Relaxed structures from a DFT study of a regular Si-Si bond near the interface of SiO2 on Si(001) (model 3)

They can include metastable forms and reference structures, such as a clean host or a free molecule. Learned potentials proposed many of the starting structures, and made any amorphous part.

A periodic cell (H6O69Si133, charge +2), relaxed in r2SCAN:
208
Lattice="10.8886 0 0 0 10.8886 0 0.5359 0.1607 30.0152" pbc="T T T"
O 2.808 8.191 0.144
O 8.315 2.704 0.24
Si 4.397 4.109 0.627
Si 1.651 7.102 0.592
Si 3.931 9.313 0.606
Si 1.28 1.287 0.709
Si 9.133 9.096 0.733
Si 7.245 1.562 0.763
Si 9.43 3.773 0.82
Si 7.445 7.374 0.753
Si 2.811 5.411 1.838
Si 5.571 8.206 1.928
Si 2.829 0.033 1.953
Si 5.672 2.771 2.049
Si 8.317 5.518 1.955
Si 0.085 8.207 1.958
Si 8.294 10.842 2.088
Si 0.038 2.618 2.168
Si 4.213 6.761 3.249
Si 4.221 1.384 3.315
Si 1.481 4.087 3.31
Si 1.452 9.57 3.332
Si 6.978 4.164 3.39
Si 9.707 6.789 3.364
Si 6.832 9.562 3.395
Si 9.624 1.265 3.509
Si 2.844 8.151 4.621
Si 2.844 2.733 4.677
Si 8.285 2.736 4.748
Si 0.153 5.431 4.724
Si 5.547 5.466 4.712
Si 8.269 8.164 4.676
Si 5.522 0.036 4.751
Si 0.139 10.846 4.806
Si 4.165 9.513 6.049
Si 1.494 1.375 6.085
Si 6.905 1.388 6.094
Si 4.193 4.088 6.06
Si 9.671 4.075 6.088
Si 1.508 6.813 6.05
Si 6.918 6.82 6.07
Si 9.62 9.493 6.094
Si 5.544 2.738 7.435
Si 8.284 5.439 7.416
Si 2.845 5.451 7.43
Si 11.004 8.14 7.419
Si 5.547 8.181 7.425
Si 2.828 10.876 7.429
Si 8.273 10.893 7.434
Si 11.015 2.717 7.457
Si 4.191 1.358 8.773
Si 9.634 1.356 8.812
Si 1.485 4.087 8.801
Si 6.918 4.088 8.785
Si 4.204 6.807 8.802
Si 9.648 6.788 8.782
Si 1.457 9.513 8.784
Si 6.903 9.541 8.796
Si 2.858 2.72 10.143
Si 8.272 8.149 10.118
Si 5.538 10.913 10.148
Si 8.251 2.721 10.161
Si 5.581 5.449 10.158
Si 10.997 5.435 10.153
Si 2.817 8.159 10.153
Si 10.994 10.863 10.154
Si 1.494 1.349 11.478
Si 6.868 1.381 11.541
Si 4.227 4.078 11.513
Si 9.606 4.102 11.505
Si 1.469 6.782 11.526
Si 6.938 6.807 11.526
Si 4.188 9.537 11.493
Si 9.607 9.498 11.492
Si 10.987 2.704 12.77
Si 5.566 8.192 12.837
Si 8.203 10.834 12.826
Si 2.881 5.428 12.867
Si 8.285 5.462 12.931
Si 10.939 8.114 12.856
Si 2.832 10.883 12.873
Si 5.548 2.768 12.964
Si 9.591 1.335 14.067
Si 1.466 4.046 14.145
Si 4.224 6.856 14.206
Si 1.438 9.463 14.154
Si 4.248 1.302 14.303
Si 9.644 6.797 14.339
Si 6.887 9.503 14.269
Si 6.963 4.11 14.353
Si 2.511 2.376 15.442
Si 10.947 10.866 15.394
Si 2.808 8.173 15.534
Si 8.397 2.676 15.571
Si 11.081 5.385 15.593
Si 5.702 5.689 15.637
Si 8.276 8.208 15.679
Si 5.584 10.865 15.702
O 1.181 1.221 15.975
Si 7.244 1.17 16.933
Si 10.073 3.722 16.873
Si 1.714 6.61 16.893
Si 3.977 9.629 16.912
Si 9.434 9.833 16.967
O 2.449 2.801 17.091
Si 4.244 4.843 17.21
Si 6.869 7.128 17.291
Si 0.89 2.219 17.366
O 2.898 5.616 17.54
O 8.353 10.963 17.465
H 3.037 10.58 17.575
O 6.675 2.036 18.193
H 9.672 4.108 18.234
O 1.006 7.272 18.184
O 9.991 9.086 18.305
O 4.943 4.038 18.373
Si 5.334 8.547 18.425
O 0.511 1.204 18.544
O 7.529 4.473 18.919
O 9.509 6.508 18.94
Si 6.329 3.388 18.994
Si 10.583 7.732 19.001
Si 7.956 6.042 19.183
O 5.962 9.831 19.238
O 4.742 7.505 19.548
Si 11.029 1.208 20.157
O 9.431 1.164 20.466
O 5.945 3.038 20.49
O 11.043 8.12 20.49
O 0.773 2.594 20.647
O 4.689 0.758 20.839
O 7.727 6.304 20.765
Si 5.695 10.387 20.754
O 0.788 10.738 20.752
O 3.337 2.971 21.023
Si 4.573 7.647 21.177
Si 4.764 2.303 21.329
O 7.116 10.892 21.288
O 1.641 4.958 21.398
O 3.043 7.277 21.523
Si 10.992 9.431 21.452
Si 8.656 0.283 21.621
Si 1.858 3.348 21.586
O 5.007 9.163 21.566
O 9.423 9.751 21.698
O 5.512 6.616 21.968
Si 7.012 6.082 22.225
Si 2.349 6.065 22.354
O 7.004 4.523 22.672
O 0.853 9.146 22.835
O 5.23 2.494 22.858
O 8.734 1.049 23.025
O 1.579 2.796 23.068
O 3.495 5.236 23.134
O 7.687 6.967 23.387
O 1.341 6.661 23.451
Si 6.228 3.493 23.675
H 1.989 3.201 23.842
Si 0.673 8.028 23.998
O 10.011 7.729 24.218
Si 8.115 1.206 24.514
O 7.232 2.564 24.524
O 5.36 4.385 24.702
Si 3.926 5.12 24.684
Si 8.587 7.208 24.721
O 7.223 10.777 24.882
O 2.755 4.19 25.316
O 4.031 6.582 25.342
O 1.335 8.546 25.353
O 9.36 1.398 25.519
O 8.725 5.796 25.512
O 7.981 8.36 25.688
O 5.46 8.818 25.705
H 2.788 10.572 25.806
Si 6.902 9.551 25.912
O 0.764 2.683 26.154
Si 4.558 7.668 26.43
Si 2.143 9.424 26.452
Si 10.169 2.221 26.648
Si 2.038 3.556 26.623
O 9.352 3.588 26.974
Si 8.968 5.168 26.99
O 3.277 8.423 27.074
O 3.115 2.599 27.346
O 5.274 4.152 27.425
O 6.939 10.195 27.402
O 5.415 6.833 27.532
O 1.638 4.778 27.59
O 1.114 9.966 27.577
O 5.38 1.444 27.735
O 10.181 6.013 27.684
O 7.602 5.34 27.829
O 10.361 1.191 27.889
Si 4.567 2.81 28.018
Si 6.02 5.438 28.101
Si 6.154 0.225 28.48
Si 0.577 5.522 28.55
Si 11.023 10.764 28.584
O 9.909 9.735 29.175
O 1.366 6.728 29.283
H 7.694 7.297 29.335
O 5.101 10.175 29.283
O 7.211 0.911 29.486
O 4.414 3.097 29.608
O 10.911 4.444 29.611
H 2.33 2.383 29.722
O 5.761 5.353 29.709
O 0.936 0.327 29.912

A periodic cell (H6O69Si133, charge +2), relaxed in r2SCAN:
208
Lattice="10.8886 0 0 0 10.8886 0 0.5359 0.1607 30.0152" pbc="T T T"
O 2.806 8.193 0.14
O 8.31 2.702 0.242
Si 4.402 4.112 0.627
Si 1.65 7.105 0.593
Si 3.932 9.314 0.597
Si 1.275 1.292 0.706
Si 9.131 9.096 0.735
Si 7.244 1.558 0.767
Si 9.421 3.774 0.827
Si 7.444 7.373 0.756
Si 2.81 5.411 1.834
Si 2.825 0.033 1.946
Si 5.567 8.205 1.927
Si 8.308 5.516 1.961
Si 0.082 8.207 1.961
Si 5.669 2.768 2.05
Si 8.293 10.84 2.092
Si 10.921 2.618 2.17
Si 4.209 6.76 3.25
Si 4.215 1.381 3.312
Si 1.477 4.088 3.307
Si 1.45 9.57 3.332
Si 6.971 4.16 3.395
Si 9.702 6.788 3.365
Si 6.827 9.56 3.395
Si 9.622 1.264 3.513
Si 2.838 8.148 4.622
Si 5.515 0.033 4.749
Si 2.838 2.73 4.673
Si 0.147 5.428 4.723
Si 5.538 5.461 4.715
Si 8.262 8.16 4.676
Si 8.279 2.732 4.753
Si 0.136 10.844 4.809
Si 1.493 1.375 6.086
Si 6.896 1.382 6.095
Si 4.183 4.081 6.063
Si 9.665 4.074 6.09
Si 1.499 6.81 6.051
Si 6.91 6.817 6.069
Si 4.16 9.51 6.05
Si 9.613 9.489 6.094
Si 5.533 2.728 7.438
Si 2.831 5.444 7.431
Si 8.275 5.436 7.417
Si 10.993 8.134 7.421
Si 5.54 8.176 7.426
Si 2.824 10.873 7.43
Si 8.263 10.885 7.435
Si 11.01 2.716 7.457
Si 4.19 1.345 8.785
Si 9.628 1.352 8.804
Si 1.473 4.086 8.813
Si 6.906 4.082 8.781
Si 4.192 6.8 8.798
Si 9.633 6.786 8.786
Si 1.448 9.511 8.778
Si 6.897 9.531 8.801
Si 2.852 2.712 10.145
Si 8.261 8.143 10.133
Si 2.805 8.155 10.144
Si 10.981 10.856 10.149
Si 8.243 2.714 10.15
Si 5.57 5.445 10.152
Si 10.975 5.435 10.164
Si 5.536 10.893 10.165
Si 1.482 1.336 11.472
Si 6.884 1.367 11.541
Si 4.221 4.072 11.509
Si 9.572 4.1 11.51
Si 1.446 6.799 11.523
Si 6.918 6.796 11.534
Si 4.182 9.504 11.502
Si 9.6 9.5 11.501
Si 10.962 2.693 12.75
Si 2.868 5.445 12.836
Si 5.572 2.764 12.942
Si 10.927 8.132 12.878
Si 5.545 8.155 12.868
Si 8.212 10.83 12.857
Si 2.818 10.857 12.862
Si 8.243 5.447 12.951
Si 9.61 1.34 14.105
Si 1.428 4.074 14.082
Si 4.276 1.272 14.24
Si 4.206 6.799 14.239
Si 1.444 9.466 14.196
Si 9.604 6.805 14.329
Si 6.873 9.488 14.275
Si 6.915 4.108 14.395
Si 2.547 2.404 15.279
Si 10.984 10.897 15.452
Si 8.393 2.678 15.593
Si 11.066 5.413 15.56
Si 2.805 8.14 15.559
Si 5.483 5.49 15.737
Si 8.22 8.171 15.701
Si 5.568 10.855 15.702
O 1.291 1.321 16.016
Si 7.226 1.163 16.94
Si 10.078 3.772 16.873
Si 1.69 6.585 16.917
Si 3.961 9.621 16.921
O 2.653 2.989 16.966
Si 9.403 9.814 16.978
Si 3.853 4.403 17.19
Si 6.752 7.044 17.257
Si 0.968 2.335 17.362
O 8.333 10.954 17.464
O 2.779 5.532 17.594
H 3.009 10.579 17.558
O 6.639 1.995 18.209
O 0.939 7.263 18.172
H 9.717 4.136 18.253
O 9.95 9.088 18.327
O 4.803 3.881 18.363
Si 5.309 8.524 18.432
O 0.668 1.336 18.569
O 7.436 4.455 18.843
O 9.432 6.505 18.914
Si 6.24 3.363 18.967
Si 10.522 7.713 19
Si 7.875 6.021 19.141
O 5.964 9.811 19.223
O 4.721 7.513 19.581
Si 11.071 1.232 20.164
O 9.462 1.175 20.415
O 5.928 3.06 20.493
O 11.004 8.094 20.486
O 0.761 2.598 20.75
O 7.67 6.255 20.732
Si 5.704 10.4 20.728
O 0.795 10.719 20.695
O 4.689 0.766 20.81
O 3.326 2.966 21.049
Si 4.578 7.672 21.206
O 7.126 10.935 21.232
Si 4.761 2.303 21.331
O 1.65 4.973 21.427
Si 10.981 9.427 21.419
Si 8.666 0.311 21.576
Si 1.867 3.366 21.648
O 3.047 7.308 21.564
O 5.029 9.19 21.574
O 9.419 9.772 21.662
O 5.514 6.65 22.013
Si 7.007 6.075 22.219
Si 2.356 6.086 22.379
O 6.986 4.522 22.681
O 0.841 9.155 22.805
O 5.234 2.476 22.86
O 8.739 1.066 22.988
O 1.611 2.834 23.138
O 3.5 5.246 23.151
O 7.744 6.955 23.35
O 1.344 6.68 23.473
Si 6.225 3.481 23.679
H 2.017 3.258 23.905
Si 0.684 8.061 23.994
O 10.028 7.763 24.255
Si 8.133 1.205 24.486
O 7.24 2.556 24.517
O 5.354 4.361 24.714
Si 3.937 5.125 24.699
Si 8.601 7.207 24.71
O 7.251 10.771 24.862
O 2.754 4.214 25.339
O 4.058 6.588 25.348
O 1.376 8.614 25.319
O 9.385 1.403 25.483
O 8.735 5.794 25.5
O 7.961 8.343 25.673
O 5.454 8.84 25.711
Si 6.908 9.555 25.9
H 2.831 10.611 25.87
O 0.773 2.688 26.166
Si 4.567 7.679 26.439
Si 2.164 9.448 26.463
Si 10.172 2.219 26.633
Si 2.046 3.558 26.64
O 9.348 3.582 26.963
Si 8.973 5.164 26.978
O 3.277 8.42 27.08
O 3.13 2.596 27.342
O 5.28 4.162 27.428
O 6.952 10.205 27.389
O 5.428 6.846 27.54
O 1.652 4.767 27.624
O 1.111 9.959 27.582
O 5.396 1.451 27.736
O 10.193 6.004 27.669
O 7.611 5.345 27.822
O 10.348 1.18 27.871
Si 4.579 2.814 28.018
Si 6.03 5.446 28.102
Si 6.164 0.223 28.474
Si 0.575 5.522 28.557
Si 11.015 10.764 28.579
O 9.905 9.735 29.177
O 1.356 6.735 29.288
H 7.699 7.295 29.337
O 5.107 10.17 29.271
O 7.216 0.9 29.491
O 4.419 3.101 29.607
O 10.896 4.452 29.619
H 2.332 2.392 29.725
O 5.772 5.355 29.711
O 0.926 0.341 29.904

A periodic cell (H6O69Si133), relaxed in r2SCAN:
208
Lattice="10.8886 0 0 0 10.8886 0 0.5359 0.1607 30.0152" pbc="T T T"
O 2.829 8.218 0.134
O 8.337 2.733 0.23
Si 4.421 4.121 0.62
Si 1.671 7.128 0.582
Si 3.946 9.338 0.62
Si 1.312 1.303 0.693
Si 9.166 9.119 0.747
Si 7.274 1.583 0.755
Si 9.447 3.804 0.821
Si 7.477 7.403 0.762
Si 2.841 5.438 1.821
Si 5.603 8.241 1.931
Si 2.858 0.067 1.96
Si 5.709 2.798 2.041
Si 8.351 5.549 1.964
Si 0.123 8.238 1.962
Si 8.333 10.877 2.084
Si 0.074 2.647 2.15
Si 4.247 6.791 3.242
Si 4.264 1.421 3.313
Si 1.521 4.121 3.299
Si 1.489 9.603 3.338
Si 7.014 4.193 3.388
Si 9.748 6.823 3.366
Si 6.873 9.6 3.393
Si 9.667 1.302 3.504
Si 2.893 8.192 4.622
Si 5.575 0.084 4.749
Si 2.905 2.789 4.67
Si 8.336 2.779 4.746
Si 0.206 5.473 4.719
Si 5.593 5.507 4.702
Si 8.321 8.211 4.674
Si 0.189 10.894 4.806
Si 4.221 9.562 6.044
Si 1.56 1.433 6.065
Si 6.962 1.434 6.096
Si 4.257 4.14 6.069
Si 9.728 4.121 6.081
Si 1.562 6.858 6.052
Si 6.968 6.864 6.054
Si 9.674 9.54 6.097
Si 2.898 0.06 7.413
Si 8.339 0.06 7.44
Si 0.207 2.777 7.44
Si 5.622 2.795 7.446
Si 2.913 5.514 7.436
Si 8.346 5.496 7.4
Si 0.18 8.197 7.424
Si 5.613 8.233 7.411
Si 4.266 1.417 8.777
Si 9.732 1.415 8.794
Si 1.562 4.143 8.8
Si 7.015 4.145 8.793
Si 9.705 6.838 8.773
Si 4.268 6.89 8.804
Si 1.526 9.604 8.765
Si 6.968 9.586 8.788
Si 5.622 0.076 10.142
Si 0.186 5.503 10.136
Si 5.654 5.516 10.131
Si 8.348 8.212 10.119
Si 2.9 8.297 10.141
Si 2.929 2.773 10.151
Si 8.404 2.795 10.156
Si 0.186 10.937 10.165
Si 1.578 1.402 11.516
Si 7.026 1.415 11.469
Si 9.775 4.147 11.55
Si 4.308 4.152 11.484
Si 1.511 6.929 11.452
Si 7.006 6.865 11.508
Si 9.691 9.562 11.498
Si 4.25 9.661 11.543
Si 2.927 5.598 12.729
Si 5.716 2.796 12.825
Si 5.628 8.26 12.816
Si 8.327 10.907 12.848
Si 0.284 2.771 12.891
Si 8.39 5.52 12.878
Si 11.026 8.217 12.887
Si 2.91 0.122 12.986
Si 9.734 1.368 14.145
Si 1.706 4.23 14.146
Si 4.275 6.904 14.143
Si 7.057 4.153 14.226
Si 6.941 9.562 14.239
Si 4.369 1.549 14.283
Si 9.678 6.869 14.314
Si 1.514 9.53 14.262
Si 3.652 3.546 15.357
Si 8.414 2.718 15.53
Si 5.464 5.374 15.459
Si 11.119 5.432 15.518
Si 2.865 8.124 15.591
Si 5.597 10.942 15.616
Si 11.029 10.901 15.584
Si 8.19 8.156 15.684
O 1.181 1.092 16.331
Si 10.114 3.745 16.779
Si 7.222 1.199 16.88
Si 4.036 9.678 16.878
Si 1.691 6.54 16.952
Si 9.356 9.8 16.967
Si 6.671 6.937 17.159
O 8.287 10.962 17.43
Si 0.796 2.168 17.501
Si 3.247 3.901 17.562
H 3.092 10.612 17.552
O 2.68 5.436 17.665
O 6.554 2.002 18.136
H 9.635 4.25 18.077
O 2.136 2.849 18.158
O 0.883 7.285 18.151
O 4.676 3.89 18.342
O 9.833 9.054 18.348
Si 5.308 8.482 18.385
O 10.927 1.254 18.61
Si 6.091 3.336 18.917
O 7.308 4.415 18.881
O 9.358 6.455 18.877
Si 10.437 7.672 18.962
Si 7.794 5.976 19.08
O 5.995 9.674 19.32
O 4.607 7.468 19.487
Si 10.753 1.139 20.204
O 5.776 2.967 20.442
O 10.882 8.001 20.483
O 9.17 1.054 20.571
O 7.606 6.257 20.689
O 0.562 10.647 20.711
O 4.605 0.655 20.807
O 0.547 2.444 20.838
Si 5.585 10.259 20.788
O 3.176 2.804 21.103
Si 4.428 7.555 21.103
Si 4.65 2.199 21.305
O 2.908 7.133 21.447
Si 10.836 9.323 21.419
O 1.505 4.812 21.453
O 6.934 10.73 21.522
O 4.791 9.071 21.56
Si 8.494 0.13 21.725
Si 1.702 3.197 21.665
O 9.273 9.603 21.758
O 5.398 6.557 21.916
Si 6.905 6.028 22.139
Si 2.239 5.955 22.331
O 6.91 4.469 22.603
O 5.17 2.405 22.83
O 0.77 9.065 22.778
O 8.707 0.902 23.117
O 3.42 5.175 23.115
O 1.486 2.727 23.192
O 7.584 6.888 23.341
O 1.272 6.588 23.455
Si 6.161 3.432 23.611
H 1.956 3.172 23.905
Si 0.589 7.966 23.949
O 9.921 7.678 24.158
O 7.192 2.547 24.482
Si 8.064 1.186 24.559
Si 3.892 5.089 24.646
O 5.305 4.321 24.659
Si 8.496 7.161 24.654
O 7.145 10.792 24.969
O 2.725 4.195 25.335
O 4.037 6.557 25.293
O 1.224 8.502 25.32
O 8.683 5.774 25.488
O 9.299 1.42 25.576
O 7.895 8.318 25.631
O 5.391 8.831 25.743
H 2.747 10.488 25.715
Si 6.852 9.522 25.937
O 0.747 2.691 26.208
Si 4.502 7.64 26.409
Si 2.072 9.374 26.389
Si 2.037 3.557 26.648
Si 10.141 2.236 26.68
O 9.334 3.61 27.005
Si 8.963 5.192 26.975
O 3.185 8.355 27.027
O 3.139 2.605 27.345
O 5.318 4.142 27.411
O 6.939 10.131 27.446
O 5.364 6.82 27.52
O 1.083 9.981 27.52
O 1.663 4.785 27.62
O 10.203 6.033 27.635
O 5.411 1.439 27.717
O 7.609 5.404 27.826
O 10.344 1.205 27.92
Si 4.599 2.807 28.007
Si 6.022 5.45 28.088
Si 6.175 0.223 28.486
Si 0.583 5.555 28.538
Si 11.037 10.773 28.574
O 9.938 9.742 29.182
O 1.367 6.766 29.273
H 7.734 7.325 29.343
O 5.099 10.213 29.296
O 7.238 0.927 29.474
O 4.454 3.1 29.596
O 10.899 4.489 29.597
H 2.361 2.402 29.707
O 5.773 5.368 29.694
O 0.998 0.332 29.873

A periodic cell (H6O69Si133, charge +2), relaxed in r2SCAN:
208
Lattice="10.8886 0 0 0 10.8886 0 0.5359 0.1607 30.0152" pbc="T T T"
O 2.834 8.223 0.137
O 8.354 2.728 0.236
Si 1.674 7.129 0.547
Si 4.43 4.118 0.582
Si 3.958 9.342 0.592
Si 1.313 1.293 0.652
Si 7.284 1.578 0.723
Si 7.477 7.391 0.731
Si 9.164 9.114 0.708
Si 9.465 3.806 0.799
Si 2.853 5.44 1.814
Si 2.864 0.071 1.946
Si 5.613 8.235 1.919
Si 5.712 2.794 2.029
Si 8.352 5.548 1.957
Si 0.122 8.241 1.951
Si 0.102 2.647 2.135
Si 8.345 10.87 2.078
Si 4.252 6.792 3.219
Si 4.272 1.417 3.293
Si 1.532 4.124 3.282
Si 9.754 6.822 3.349
Si 1.496 9.603 3.309
Si 7.016 4.189 3.364
Si 6.882 9.595 3.375
Si 9.678 1.309 3.472
Si 2.9 8.193 4.622
Si 5.584 0.083 4.744
Si 2.914 2.787 4.668
Si 8.342 2.779 4.744
Si 0.215 5.473 4.715
Si 5.6 5.512 4.7
Si 8.329 8.208 4.678
Si 0.196 10.89 4.799
Si 1.566 1.429 6.049
Si 1.569 6.856 6.041
Si 6.975 6.861 6.047
Si 4.231 9.562 6.032
Si 6.971 1.429 6.083
Si 4.267 4.14 6.054
Si 9.737 4.122 6.068
Si 9.683 9.541 6.084
Si 2.908 0.057 7.419
Si 8.348 0.058 7.448
Si 0.215 2.774 7.444
Si 2.922 5.513 7.443
Si 8.356 5.494 7.408
Si 0.193 8.197 7.433
Si 5.619 8.232 7.419
Si 5.632 2.795 7.451
Si 4.274 1.417 8.771
Si 9.742 1.413 8.79
Si 1.571 4.14 8.794
Si 7.024 4.143 8.79
Si 9.713 6.84 8.771
Si 4.274 6.888 8.803
Si 1.535 9.603 8.764
Si 6.976 9.583 8.785
Si 0.197 5.502 10.148
Si 5.663 5.515 10.145
Si 8.355 8.21 10.135
Si 5.63 0.076 10.154
Si 2.938 2.772 10.164
Si 8.414 2.792 10.17
Si 2.908 8.294 10.161
Si 0.197 10.936 10.181
Si 1.589 1.402 11.52
Si 7.035 1.413 11.474
Si 4.317 4.15 11.489
Si 1.518 6.927 11.462
Si 7.013 6.864 11.516
Si 9.7 9.561 11.504
Si 4.257 9.663 11.548
Si 9.785 4.144 11.553
Si 5.728 2.795 12.843
Si 2.936 5.592 12.751
Si 5.637 8.261 12.837
Si 0.294 2.77 12.913
Si 8.402 5.519 12.897
Si 11.034 8.214 12.908
Si 8.336 10.905 12.865
Si 2.92 0.124 13.007
Si 9.739 1.369 14.155
Si 1.709 4.229 14.164
Si 7.067 4.154 14.238
Si 4.282 6.906 14.156
Si 4.377 1.553 14.295
Si 9.685 6.869 14.332
Si 1.523 9.533 14.271
Si 6.95 9.565 14.254
Si 3.664 3.553 15.375
Si 5.48 5.385 15.484
Si 11.124 5.429 15.543
Si 8.424 2.718 15.553
Si 2.871 8.124 15.609
Si 5.603 10.943 15.634
Si 11.038 10.902 15.605
Si 8.195 8.155 15.706
O 1.192 1.104 16.32
Si 10.124 3.74 16.803
Si 7.227 1.198 16.902
Si 4.042 9.679 16.888
Si 1.698 6.542 16.977
Si 9.366 9.8 16.992
Si 6.682 6.935 17.176
O 8.294 10.962 17.436
Si 0.811 2.159 17.517
Si 3.26 3.903 17.587
H 3.096 10.616 17.556
O 2.692 5.437 17.673
O 6.559 2.003 18.145
H 9.643 4.244 18.1
O 2.151 2.844 18.162
O 0.893 7.293 18.164
O 4.695 3.897 18.342
Si 5.316 8.485 18.403
O 9.842 9.051 18.363
O 10.943 1.226 18.603
Si 6.104 3.339 18.936
O 7.324 4.414 18.876
O 9.37 6.453 18.873
Si 10.446 7.671 18.987
Si 7.811 5.969 19.096
O 5.995 9.686 19.317
O 4.611 7.466 19.485
Si 10.767 1.127 20.207
O 5.786 2.974 20.455
O 10.886 7.997 20.503
O 9.182 1.043 20.561
O 7.616 6.257 20.693
O 0.578 10.639 20.716
O 4.616 0.661 20.813
O 0.561 2.444 20.812
Si 5.592 10.264 20.797
O 3.185 2.81 21.097
Si 4.43 7.555 21.108
Si 4.655 2.203 21.317
O 1.508 4.811 21.445
O 2.909 7.132 21.441
Si 10.85 9.324 21.439
O 6.948 10.723 21.52
O 4.797 9.07 21.557
Si 8.506 0.132 21.727
Si 1.707 3.196 21.655
O 9.29 9.608 21.778
O 5.404 6.553 21.909
Si 6.909 6.027 22.144
Si 2.244 5.951 22.325
O 6.919 4.469 22.605
O 5.174 2.409 22.84
O 0.79 9.062 22.794
O 8.711 0.923 23.109
O 3.432 5.171 23.102
O 1.483 2.716 23.177
O 7.584 6.894 23.34
O 1.288 6.58 23.461
Si 6.169 3.436 23.616
H 1.969 3.15 23.886
Si 0.602 7.955 23.955
O 9.933 7.664 24.156
O 7.196 2.551 24.496
Si 8.068 1.191 24.552
Si 3.901 5.092 24.633
Si 8.505 7.158 24.645
O 5.316 4.332 24.663
O 7.154 10.791 24.957
O 2.737 4.192 25.324
O 4.034 6.558 25.29
O 1.224 8.485 25.337
O 8.68 5.766 25.48
O 9.3 1.412 25.58
O 7.91 8.312 25.63
O 5.401 8.83 25.728
H 2.746 10.488 25.698
Si 6.865 9.517 25.915
O 0.753 2.686 26.196
Si 4.509 7.643 26.393
Si 2.085 9.371 26.379
Si 2.043 3.553 26.624
Si 10.148 2.236 26.667
O 9.347 3.609 27.013
Si 8.966 5.188 26.959
O 3.204 8.366 27.03
O 3.139 2.6 27.337
O 5.322 4.142 27.407
O 6.95 10.123 27.433
O 5.372 6.825 27.513
O 1.109 9.98 27.53
O 1.672 4.776 27.611
O 10.203 6.035 27.628
O 5.421 1.442 27.708
O 7.62 5.398 27.831
O 10.358 1.213 27.922
Si 4.6 2.806 27.983
Si 6.031 5.454 28.064
Si 6.188 0.221 28.454
Si 0.59 5.557 28.506
Si 11.042 10.772 28.553
O 9.934 9.738 29.158
O 1.375 6.77 29.251
H 7.728 7.309 29.316
O 5.113 10.22 29.287
O 7.25 0.919 29.46
O 4.451 3.094 29.584
O 10.917 4.509 29.599
H 2.356 2.376 29.651
O 5.779 5.372 29.682
O 0.972 0.311 29.892
